Relaxed surfaces of InScAg2S4 (Imma)

Miller indices refer to the conventional cell with roughly a = 7.6 Å, b = 7.6 Å, c = 10.8 Å. A slab's termination, or an adsorbate's site, needn't be the most stable one. Unless it was free, the lattice is the bulk crystal's, which may come from another functional.

A (001) slab (8 Ag, 4 In, 16 S and 4 Sc atoms), relaxed in r2SCAN with the first 16 atoms held:
32
Lattice="7.605 0 0 0 7.6598 0 0 0 23.085" pbc="T T F"
S 3.925 0 10.198
S 7.483 0 10.198
Ag 1.901 1.915 10.216
Sc 5.704 1.915 10.216
S 3.925 3.83 10.234
S 7.483 3.83 10.234
Ag 1.901 5.745 10.216
Sc 5.704 5.745 10.216
Ag 0 0 12.916
Ag 3.803 0 12.916
S 5.704 2.013 12.851
In 0 3.83 12.916
In 3.803 3.83 12.916
S 5.704 5.647 12.851
S 1.901 2.013 12.982
S 1.901 5.647 12.982
S 2.15 1.786 7.297
S 1.649 5.879 7.298
S 5.915 1.848 7.524
Ag 0.053 3.84 7.547
Ag 3.744 3.825 7.54
S 5.483 5.809 7.517
In 0.089 0.109 7.63
In 3.712 7.557 7.63
Ag 5.808 0.587 15.023
Sc 1.902 1.761 15.484
Sc 1.915 5.857 15.481
S 0.343 3.812 15.63
S 3.459 3.804 15.668
S 3.594 7.641 15.819
Ag 5.707 3.746 16.079
S 0.289 7.634 16.062

A (110) slab (8 Ag, 4 In, 16 S and 4 Sc atoms), relaxed in r2SCAN with the first 16 atoms held:
32
Lattice="7.6353 0 0 -0.0056 7.6353 0 0 0 23.1686" pbc="T T F"
S 5.624 1.833 10.148
S 1.976 1.884 10.166
In 3.787 3.79 10.235
Ag 7.605 3.79 10.235
Sc 3.785 7.608 10.235
Ag 7.602 7.608 10.235
S 1.951 5.747 10.322
S 5.599 5.696 10.304
S 3.723 7.52 12.847
Ag 1.866 1.868 12.933
Ag 5.684 1.868 12.933
S 3.777 3.872 12.864
Sc 1.864 5.685 12.933
In 5.681 5.685 12.933
S 0.004 3.85 13.02
S 7.586 7.499 13.003
S 0.126 0.491 6.894
S 7.32 3.83 7.374
S 3.757 3.623 7.535
Ag 5.534 5.736 7.467
In 1.719 2.203 7.612
S 3.975 0.022 7.66
Sc 5.687 1.831 7.688
Ag 0.728 6.039 8.026
Ag 3.436 1.107 15.142
Sc 0.006 3.788 15.481
S 1.814 5.501 15.508
In 7.273 0.12 15.556
S 5.849 5.716 15.634
Ag 3.737 3.937 15.702
S 5.644 2.153 15.795
S 1.348 1.714 16.275

A (013) slab (16 Ag, 8 In, 32 S and 8 Sc atoms), relaxed in r2SCAN with the first 20 atoms held:
64
Lattice="7.6598 0 0 3.8299 12.6215 0 0 0 27.9172" pbc="T T F"
S 3.83 11.628 12.322
S 2.013 5.243 12.45
S 5.647 5.243 12.45
S 7.66 11.644 12.355
In 3.83 3.497 13.204
Ag 7.66 3.497 13.204
Ag 5.745 9.807 13.204
Ag 9.575 9.807 13.204
S 2.013 1.75 13.959
S 5.647 1.75 13.959
S 3.83 7.971 14.054
S 7.66 7.986 14.086
In 3.83 0.06 14.831
Ag 7.66 0.06 14.831
Sc 5.745 6.371 14.831
Sc 9.575 6.371 14.831
S 3.83 4.755 15.576
S 7.66 4.77 15.609
S 5.843 10.991 15.704
S 9.477 10.991 15.704
S 5.769 2.119 7.032
S 7.587 8.71 7.296
S 3.79 8.925 7.614
Ag 3.829 1.21 8.312
Ag 5.533 4.178 8.303
Ag 7.586 10.882 8.317
In 7.304 1.066 8.548
Sc 5.773 7.527 8.469
Sc 9.443 7.549 8.458
S 7.634 5.703 8.74
S 3.73 5.759 8.994
S 5.608 12.4 8.969
S 9.627 11.861 9.418
In 3.762 10.126 9.831
Ag 1.74 4.073 9.912
S 7.645 2.231 10.807
S 9.615 8.453 10.821
S 5.643 8.595 10.769
S 3.788 2.251 10.887
Ag 7.617 6.547 11.134
In 3.854 6.784 11.36
Sc 1.909 0.586 11.48
Sc 5.699 0.619 11.628
Ag 8.287 2.47 15.891
Ag 3.842 9.368 16.159
In 7.625 9.311 16.336
S 9.192 7.524 17.234
S 3.935 0.955 17.34
Ag 4.884 3.294 17.32
S 5.586 7.074 17.498
S 7.713 1 17.697
Sc 9.586 11.923 18.002
In 7.528 5.608 18.053
Ag 3.576 5.713 18.185
Ag 5.497 9.231 18.621
Sc 5.923 12.284 18.593
Ag 10.364 8.939 18.757
S 7.719 10.495 18.969
S 1.703 4.806 19.486
S 3.836 10.908 19.518
In 8.188 2.596 19.635
S 6.036 3.847 19.584
Ag 4.011 2.511 19.957
S 2.158 1.112 20.695

A (010) slab (12 Ag, 6 In, 24 S and 6 Sc atoms), relaxed in r2SCAN with the first 16 atoms held:
48
Lattice="7.6598 0 0 0 10.8018 0 0 0 24.5284" pbc="T T F"
S 1.817 0.066 11.253
S 5.843 0.066 11.253
Sc 1.915 2.7 11.253
Sc 5.745 2.7 11.253
S 2.013 5.335 11.253
S 5.647 5.335 11.253
Ag 1.915 8.101 11.253
Ag 5.745 8.101 11.253
S 0 2.682 13.032
S 3.83 2.719 13.032
In 0 0 13.154
Ag 3.83 0 13.154
Ag 0 5.401 13.154
In 3.83 5.401 13.154
S 0 8.12 13.276
S 3.83 8.083 13.276
S 5.826 5.932 6.61
S 1.996 10.27 6.61
Ag 0.461 5.797 6.874
Ag 4.291 10.406 6.874
S 2.753 5.863 7.043
S 6.583 10.34 7.043
Sc 6.03 8.045 7.815
Sc 2.201 8.157 7.815
Ag 2.43 1.201 8.27
Ag 6.26 4.2 8.27
In 7.513 0.005 9.36
S 0.046 2.607 9.43
S 3.876 2.794 9.43
In 3.683 5.395 9.36
S 0.256 8.127 9.367
S 4.086 8.076 9.367
S 1.966 5.457 15.048
S 5.796 10.746 15.048
S 5.692 5.456 15.056
Sc 1.916 8.103 15.103
Sc 5.746 8.1 15.103
S 1.862 10.747 15.056
Ag 3.826 1.755 15.484
Ag 7.656 3.646 15.484
In 3.827 5.752 16.724
In 7.657 10.451 16.724
S 7.658 8.025 16.863
S 3.828 8.178 16.863
Ag 1.909 2.7 17.521
Ag 5.739 2.701 17.521
S 7.653 1.52 18.227
S 3.824 3.881 18.227
